Relaxed structures: Pnma MoO3(100) on P4mm BaTiO3(110)

3 cells of MoO3(100) on 2 of BaTiO3(110), with [001] along [001]; the film is strained by +3.5% and +1.7% in the plane and −2.3% along its normal. The learned potential PET-MAD placed the film on the substrate, for up to three pairs of terminations. DFT then relaxed up to 6 Å on each side of the interface, with the rest of the substrate held and the rest of the film rigid, and the same atoms of each slab alone.

The strained slab of Pnma MoO3(100) alone (18 Mo and 54 O atoms), relaxed in r2SCAN+rVV10:
72
Lattice="4.0379 0 0 0 11.2463 0 0 0 33.6" pbc="T T F"
O 0.081 0.75 7.178
O 0.081 4.499 7.178
O 0.081 8.248 7.178
Mo 0.315 0.75 8.829
Mo 0.315 4.499 8.829
Mo 0.315 8.248 8.829
O 2.04 0.75 8.993
O 2.04 4.499 8.993
O 2.04 8.248 8.993
O 4.022 2.625 9.329
O 4.022 6.374 9.329
O 4.022 10.123 9.329
O 3.93 0.75 11.09
O 3.93 4.499 11.09
O 3.93 8.247 11.09
O 1.88 2.624 11.414
O 1.88 6.373 11.414
O 1.88 10.122 11.414
Mo 3.598 2.624 11.587
Mo 3.598 6.373 11.587
Mo 3.598 10.122 11.587
O 3.832 2.625 13.243
O 3.832 6.374 13.243
O 3.832 10.123 13.243
O 1.814 0.749 13.801
O 1.814 4.497 13.801
O 1.814 8.246 13.801
Mo 1.593 0.757 15.462
Mo 1.593 4.506 15.462
Mo 1.593 8.255 15.462
O 3.911 0.799 15.641
O 3.911 4.548 15.641
O 3.911 8.297 15.641
O 1.926 2.646 15.962
O 1.926 6.395 15.962
O 1.926 10.143 15.962
O 1.976 0.769 17.731
O 1.976 4.518 17.731
O 1.976 8.267 17.731
O 4.03 2.62 18.056
O 4.03 6.369 18.056
O 4.03 10.118 18.056
Mo 2.31 2.648 18.231
Mo 2.31 6.397 18.231
Mo 2.31 10.146 18.231
O 2.087 2.654 19.893
O 2.087 6.403 19.893
O 2.087 10.151 19.893
O 0.071 0.781 20.455
O 0.071 4.53 20.455
O 0.071 8.279 20.455
Mo 0.294 0.781 22.114
Mo 0.294 4.53 22.114
Mo 0.294 8.279 22.114
O 2.014 0.779 22.294
O 2.014 4.528 22.294
O 2.014 8.277 22.294
O 4.005 2.654 22.611
O 4.005 6.402 22.611
O 4.005 10.151 22.611
O 3.943 0.779 24.384
O 3.943 4.527 24.384
O 3.943 8.276 24.384
O 1.885 2.651 24.729
O 1.885 6.4 24.729
O 1.885 10.148 24.729
Mo 3.611 2.651 24.891
Mo 3.611 6.4 24.891
Mo 3.611 10.148 24.891
O 3.851 2.655 26.541
O 3.851 6.404 26.541
O 3.851 10.152 26.541
